Relaxed surfaces of Be4SeTe3 (I-42m)

Miller indices refer to the conventional cell with roughly a = 5.5 Å, c = 11.0 Å. A slab's termination, or an adsorbate's site, needn't be the most stable one. Unless it was free, the lattice is the bulk crystal's, which may come from another functional.

A (102) slab with C added as an adsorbate (16 Be, 1 C, 4 Se and 12 Te atoms), relaxed in RPBE with the first 16 atoms held:
33
Lattice="5.5968 0 0 0 15.82 0 0 0 20.3828" pbc="T T F"
Te 2.798 5.995 5.744
Te 2.752 1.917 5.808
Te 2.747 13.848 5.776
Se 2.759 9.878 5.96
Be 1.69 3.985 6.414
Be 1.716 8.019 6.453
Be 1.764 11.756 6.462
Be 1.552 15.788 6.562
Be 3.999 9.897 7.841
Be 4.129 13.937 7.831
Be 4.144 1.868 7.868
Be 3.994 5.934 7.912
Te 5.475 11.87 7.925
Te 5.485 3.955 7.976
Te 5.479 7.914 7.989
Se 5.479 15.806 8.016
Se 2.748 5.883 9.833
Te 2.714 1.966 9.9
Te 2.686 13.853 9.883
Be 1.203 0.009 9.963
Be 1.384 4.045 10.015
Te 2.653 9.882 10.007
Be 1.205 11.876 10.03
Be 1.309 7.713 10.085
Be 4.603 5.853 11.126
C 0.031 7.23 11.137
Be 4.524 13.821 11.408
Be 4.506 1.96 11.477
Be 4.445 10.239 11.59
Se 0.002 12.007 11.94
Te 0.054 3.948 12.122
Te 0.027 15.793 12.144
Te 4.731 8.146 12.774

A (102) slab with C added as an adsorbate (16 Be, 1 C, 4 Se and 12 Te atoms), relaxed in RPBE with the first 16 atoms held:
33
Lattice="5.5968 0 0 0 15.82 0 0 0 20.3828" pbc="T T F"
Te 2.798 5.995 5.744
Te 2.752 1.917 5.808
Te 2.747 13.848 5.776
Se 2.759 9.878 5.96
Be 1.69 3.985 6.414
Be 1.716 8.019 6.453
Be 1.764 11.756 6.462
Be 1.552 15.788 6.562
Be 3.999 9.897 7.841
Be 4.129 13.937 7.831
Be 4.144 1.868 7.868
Be 3.994 5.934 7.912
Te 5.475 11.87 7.925
Te 5.485 3.955 7.976
Te 5.479 7.914 7.989
Se 5.479 15.806 8.016
Te 2.71 1.965 9.914
Se 2.707 5.947 9.87
Te 2.695 13.783 9.915
Be 1.366 4.06 10.016
Be 1.384 7.826 10.049
Te 2.704 9.918 9.98
Be 1.242 15.791 9.971
Be 0.989 11.81 10.095
Be 4.391 5.999 11.316
Be 4.714 10.171 11.435
C 5.32 11.889 11.36
Be 4.662 13.558 11.42
Be 4.523 1.914 11.47
Te 5.573 4.016 12.07
Te 5.595 7.966 12.08
Te 0.034 15.696 12.108
Se 4.521 11.835 13.056

A (102) slab with C added as an adsorbate (16 Be, 1 C, 4 Se and 12 Te atoms), relaxed in RPBE with the first 16 atoms held:
33
Lattice="5.5968 0 0 0 15.82 0 0 0 20.3828" pbc="T T F"
Te 2.798 5.995 5.744
Te 2.752 1.917 5.808
Te 2.747 13.848 5.776
Se 2.759 9.878 5.96
Be 1.69 3.985 6.414
Be 1.716 8.019 6.453
Be 1.764 11.756 6.462
Be 1.552 15.788 6.562
Be 3.999 9.897 7.841
Be 4.129 13.937 7.831
Be 4.144 1.868 7.868
Be 3.994 5.934 7.912
Te 5.475 11.87 7.925
Te 5.485 3.955 7.976
Te 5.479 7.914 7.989
Se 5.479 15.806 8.016
Te 2.706 1.983 9.895
Se 2.692 5.925 9.854
Te 2.713 13.875 9.88
Be 1.218 0.017 9.973
Be 1.354 4.052 10.001
Be 1.34 7.785 10.029
Te 2.663 9.857 9.998
Be 1.139 11.884 10.082
C 5.551 12.4 11.243
Be 4.368 5.889 11.292
Be 4.699 13.896 11.29
Be 4.495 1.959 11.466
Be 4.423 9.722 11.646
Te 5.576 3.987 12.073
Te 0.016 7.753 12.125
Te 0.075 0.037 12.177
Se 4.671 11.62 12.697

A (102) slab (16 Be, 4 Se and 12 Te atoms), relaxed in RPBE with the first 16 atoms held:
32
Lattice="5.5968 0 0 0 15.82 0 0 0 20.3828" pbc="T T F"
Te 2.798 5.995 5.744
Te 2.752 1.917 5.808
Te 2.747 13.848 5.776
Se 2.759 9.878 5.96
Be 1.69 3.985 6.414
Be 1.716 8.019 6.453
Be 1.764 11.756 6.462
Be 1.552 15.788 6.562
Be 3.999 9.897 7.841
Be 4.129 13.937 7.831
Be 4.144 1.868 7.868
Be 3.994 5.934 7.912
Te 5.475 11.87 7.925
Te 5.485 3.955 7.976
Te 5.479 7.914 7.989
Se 5.479 15.806 8.016
Te 2.686 1.976 9.904
Se 2.68 5.944 9.865
Te 2.68 13.837 9.892
Be 1.346 4.063 10.012
Be 1.331 7.813 10.05
Te 2.676 9.88 9.957
Be 1.201 11.854 10.04
Be 1.195 15.817 9.968
Be 4.35 5.962 11.317
Be 4.562 9.995 11.419
Be 4.514 13.732 11.427
Be 4.488 1.947 11.465
Se 5.557 11.873 11.921
Te 5.552 4.014 12.071
Te 5.546 7.903 12.103
Te 5.594 15.757 12.135

A (110) slab (12 Be, 3 Se and 9 Te atoms), relaxed in r2SCAN+rVV10 with the first 8 atoms held:
24
Lattice="6.7533 0 0 -2.2425 6.3701 0 0 0 24.1305" pbc="T T F"
Be 3.333 2.422 11.033
Te 3.377 0 11.146
Te -1.121 3.185 11.146
Be -1.165 5.607 11.26
Se 0 0 13.098
Be -0.015 2.263 13.098
Te 2.255 3.185 13.098
Be 2.372 5.633 13.098
Te -1.072 3.124 7.055
Te 1.208 6.344 7.055
Be -0.82 5.363 7.682
Be 3.607 2.228 7.794
Be 0.081 2.457 9.119
Be 2.22 5.478 9.119
Te 6.733 0.014 9.236
Se 2.237 3.198 9.195
Be -1.195 5.628 14.987
Te 3.362 0.011 15.06
Te 5.617 3.195 15.06
Be 3.328 2.426 15.188
Be 0.402 2.231 16.577
Be 2.54 5.25 16.577
Se 2.309 3.147 17.033
Te -2.147 6.302 17.16

A (102) slab (24 Be, 6 Se and 18 Te atoms), relaxed in r2SCAN+rVV10:
48
Lattice="5.5193 0 0 0 15.5998 0 0 0 24.2054" pbc="T T F"
Te 2.808 5.915 6.996
Te 2.758 13.645 7.04
Te 2.759 1.886 7.056
Se 2.764 9.752 7.215
Be 1.694 3.931 7.614
Be 1.722 7.914 7.659
Be 1.767 11.593 7.714
Be 1.554 15.563 7.765
Be 4.136 1.833 9.097
Be 3.987 9.772 9.075
Be 4.103 13.739 9.089
Te 5.435 3.899 9.162
Be 3.969 5.847 9.161
Te 5.431 7.803 9.181
Te 5.437 11.713 9.195
Se 5.431 15.579 9.207
Be 1.224 0.009 11.073
Te 2.695 1.945 11.085
Be 1.378 3.991 11.116
Se 2.691 5.841 11.074
Be 1.395 7.696 11.144
Te 2.691 9.755 11.144
Te 2.693 13.647 11.122
Be 1.22 11.691 11.271
Be 3.979 5.851 12.935
Be 3.984 1.933 13.133
Te 5.453 3.894 13.083
Te 5.45 7.787 13.062
Be 4.154 9.846 13.062
Se 5.45 11.7 13.131
Be 4.138 13.55 13.089
Te 5.455 15.596 13.12
Se 2.672 1.962 14.998
Te 2.677 5.829 15.01
Te 2.672 9.739 15.024
Be 1.21 11.695 15.045
Te 2.675 13.643 15.044
Be 1.377 0.108 15.108
Be 1.343 3.802 15.117
Be 1.228 7.769 15.13
Be 4.313 1.979 16.441
Be 4.527 5.948 16.491
Be 4.481 9.627 16.547
Be 4.453 13.61 16.592
Se 0.005 7.79 16.991
Te 5.519 0.055 17.15
Te 5.518 3.897 17.165
Te 0.048 11.626 17.21

A (103) slab (32 Be, 8 Se and 24 Te atoms), relaxed in r2SCAN+rVV10 with the first 24 atoms held:
64
Lattice="10.3214 0 0 2.9514 10.6367 0 0 0 26.4941" pbc="T T F"
Te 8.095 0.618 11.243
Te 9.571 5.936 11.243
Be 10.381 1.332 11.629
Be 11.856 6.65 11.629
Se 2.935 4.914 12.007
Se 4.41 10.232 12.007
Be 3.553 0.363 12.386
Be 5.029 5.681 12.386
Te 6.62 3.891 12.772
Te 8.095 9.209 12.772
Be 8.819 4.796 13.247
Be 10.295 10.115 13.247
Te 10.305 2.869 13.537
Te 11.78 8.187 13.537
Be 2.25 3.755 13.826
Be 3.725 9.073 13.826
Te 3.668 1.846 14.301
Te 5.144 7.164 14.301
Be 5.954 2.56 14.687
Be 7.429 7.879 14.687
Se 7.353 0.824 15.066
Se 8.829 6.142 15.066
Be 9.448 1.591 15.445
Be 10.923 6.909 15.445
Te 8.83 0.624 7.21
Te 10.034 5.246 7.192
Be 9.094 2.937 7.791
Te 3.719 4.505 7.949
Te 5.226 9.839 7.978
Be 1.85 5.945 8.14
Be 0.63 0.836 8.164
Be 5.738 5.224 8.928
Se 8.842 9.012 8.887
Se 7.308 3.681 9.03
Be 7.272 10.45 8.976
Be 10.854 9.88 9.229
Be 9.351 4.552 9.379
Te 12.425 7.927 9.566
Te 11.048 2.644 9.748
Be 2.973 3.605 10.114
Be 4.366 8.863 10.069
Te 4.396 1.659 10.479
Te 5.892 6.997 10.474
Be 8.215 7.905 10.706
Be 6.675 2.491 10.807
Te 2.209 5.143 15.821
Te 3.672 10.43 15.836
Be 2.933 0.638 16.33
Be 4.385 6.073 16.328
Te 5.849 4.099 16.532
Te 7.405 9.358 16.714
Be 8.307 5.031 16.898
Be 9.732 10.357 17.009
Be 1.59 3.456 17.331
Be 2.984 8.704 17.319
Te 9.586 3.002 17.404
Te 11 8.325 17.503
Be 4.885 2.453 18.044
Be 6.466 7.557 18.094
Se 2.826 1.945 18.155
Se 4.339 7.258 18.172
Be 7.388 3.514 18.509
Te 6.578 1.284 19.09
Te 7.922 5.92 19.094
